Relaxed surfaces of AlSiSe (R-3m)

Miller indices refer to the conventional cell with roughly a = 3.8 Å, c = 34.3 Å. A slab's termination, or an adsorbate's site, needn't be the most stable one. Unless it was free, the lattice is the bulk crystal's, which may come from another functional.

A (0001) slab (2 Al, 2 Se and 2 Si atoms), relaxed in r2SCAN:
6
Lattice="3.8122 0 0 -1.9061 3.3015 0 0 0 21.7854" pbc="T T F"
Se 0 0 6.966
Al 1.906 1.1 8.061
Si 1.906 1.1 10.492
Si 0 2.201 11.293
Al 0 2.201 13.725
Se 0 0 14.82
